Relaxed structures from a DFT study of the aqueous cleavage of the Si-N bond of SiF3-NHSiH3 (a cluster model of silicon nitride) by water (helped by NH3); 3 further explicit waters

They can include metastable forms and fragments. Learned potentials proposed many of the starting structures.

The reactants' complex (3 F, 15 H, 2 N, 4 O and 2 Si atoms, singlet), relaxed in B3LYP-D4 in a continuum of water:
26
pbc="F F F"
F -0.118 -2.758 0.97
Si -0.452 -2.004 -0.397
F 0.99 -1.65 -0.988
F -1.047 -3.099 -1.388
N -1.485 -0.722 -0.21
Si -2.898 -0.227 -1.104
O 2.69 -0.252 1.34
N 0.676 1.366 -2.341
O -0.715 1.121 1.863
O 1.377 1.873 0.219
O 0.792 -0.811 3.247
H 1.175 1.923 -3.038
H -2.657 1.077 -1.771
H -3.186 -1.262 -2.121
H -4.052 -0.078 -0.185
H 2.732 -0.936 0.655
H 2.264 0.524 0.895
H -1.226 -0.063 0.559
H -0.322 1.52 -2.502
H 0.862 0.385 -2.56
H -0.261 0.47 2.445
H 0.014 1.499 1.318
H 1.125 1.717 -0.755
H 1.811 2.738 0.251
H 1.516 -0.688 2.582
H 0.395 -1.665 3.018

The products' complex (3 F, 15 H, 2 N, 4 O and 2 Si atoms, singlet), relaxed in B3LYP-D4 in a continuum of water:
26
pbc="F F F"
F 3.308 0.761 0.769
Si 1.761 0.202 0.666
F 2.062 -0.271 -0.936
F 1.531 0.648 2.308
N -1.152 2.457 1.955
Si -2.373 1.243 2.234
O -0.914 0.823 -2.048
N 0.36 -1.497 -2.96
O 0.575 1.242 0.148
O 1.464 -1.409 1.05
O 0.337 -3.155 -0.695
H -1.476 3.32 1.511
H -1.692 0.026 2.735
H -3.029 0.966 0.934
H -3.42 1.633 3.217
H -0.356 1.018 -1.248
H -0.804 1.592 -2.628
H -0.102 -1.921 -3.771
H 1.33 -1.273 -3.203
H -0.135 -0.614 -2.682
H 0.357 -2.166 -2.152
H 0.032 1.706 0.846
H 0.776 -2.56 -0.035
H 1.23 -1.552 1.979
H -0.586 2.713 2.767
H 0.915 -3.93 -0.763

An intermediate (3 F, 15 H, 2 N, 4 O and 2 Si atoms, singlet), relaxed in B3LYP-D4 in a continuum of water:
26
pbc="F F F"
F -0.716 3.125 -0.388
Si 0.428 2.061 0.266
F 1.381 3.324 0.707
F 1.62 0.984 0.971
N 0.672 1.276 -1.263
Si 1.984 0.218 -1.692
O -3.17 0.71 0.604
N -0.462 -2.685 0.201
O -1.638 -0.633 -1.278
O -0.697 1.577 1.415
O 1.209 -1.457 2.104
H -0.891 0.003 -1.318
H 1.875 -1.101 -1.023
H 1.892 0.002 -3.16
H 3.327 0.778 -1.394
H -3.698 1.448 0.266
H -2.337 1.121 0.942
H -2.287 -0.195 -0.679
H 0.174 -2.256 0.916
H -1.17 -3.26 0.668
H 0.086 -3.281 -0.428
H -0.933 -1.926 -0.36
H -0.378 0.914 2.045
H 0.236 1.753 -2.053
H 2.057 -1.911 2.222
H 1.437 -0.588 1.712

An intermediate (3 F, 15 H, 2 N, 4 O and 2 Si atoms, singlet), relaxed in B3LYP-D4 in a continuum of water:
26
pbc="F F F"
F -2.1 0.594 -2.043
Si -0.63 0.797 -1.348
F 0.671 0.651 -2.341
F -0.691 2.445 -1.642
N -0.575 -1.161 -1.204
Si -2.012 -2.002 -0.497
O 0.325 -0.725 2.299
N -0.328 3.252 1.469
O 3.238 -0.226 -1.176
O -0.457 0.916 0.267
O 1.76 -1.993 0.386
H 0.28 -1.437 -0.68
H -2.947 -2.269 -1.607
H -2.612 -1.122 0.522
H -1.535 -3.263 0.109
H 0.018 -0.092 1.604
H 0.821 -0.187 2.933
H 2.782 -0.879 -0.6
H 0.485 3.794 1.167
H -0.252 3.147 2.484
H -1.15 3.836 1.294
H 2.516 0.163 -1.696
H -0.418 1.861 0.701
H -0.418 -1.533 -2.149
H 1.893 -2.94 0.543
H 1.338 -1.629 1.206

An intermediate (3 F, 15 H, 2 N, 4 O and 2 Si atoms, singlet), relaxed in B3LYP-D4 in a continuum of water:
26
pbc="F F F"
F -2.143 0.371 -1.872
Si -0.505 0.324 -2.02
F 0.059 -0.336 -3.411
F -0.507 1.857 -2.718
N -0.75 -1.66 -1.452
Si -1.746 -1.972 0.007
O 1.568 -1.263 0.691
N -0.304 1.739 1.537
O 0.931 -0.268 3.138
O 0.451 0.598 -0.778
O 2.317 2.508 -0.896
H 0.197 -2.033 -1.328
H -3.147 -2.093 -0.447
H -1.59 -0.849 0.949
H -1.299 -3.234 0.637
H 1.599 1.813 -0.896
H 1.193 -0.539 0.098
H 0.321 -0.887 3.567
H 0.117 2.666 1.651
H 0.073 1.086 2.259
H -1.32 1.819 1.642
H 1.208 -0.716 2.297
H -0.062 1.339 0.578
H -1.138 -2.17 -2.254
H 1.969 3.22 -1.451
H 2.509 -1.319 0.473

An intermediate (3 F, 15 H, 2 N, 4 O and 2 Si atoms, singlet), relaxed in B3LYP-D4 in a continuum of water:
26
pbc="F F F"
F -0.693 -1.546 2.865
Si -1.109 -1.091 1.298
F -2.689 -1.006 1.699
F -0.631 -2.539 0.713
N -0.08 0.269 1.325
Si 0.993 0.753 2.6
O -1.669 -0.722 -0.449
N 2.389 -1.48 -0.626
O -2.581 1.699 -0.781
O -0.038 2.142 -1.628
O 0.351 -0.552 -2.074
H -0.046 0.856 0.493
H 1.705 1.964 2.116
H 0.279 1.099 3.855
H 2.004 -0.285 2.924
H -0.922 -0.733 -1.135
H -2.13 0.171 -0.572
H 2.028 -2.153 0.055
H 2.816 -0.721 -0.09
H 3.146 -1.947 -1.131
H -3.232 1.81 -1.491
H -1.718 2.01 -1.158
H 0.176 1.22 -1.909
H 0.162 2.701 -2.393
H 1.165 -0.929 -1.571
H 0.322 -0.991 -2.937
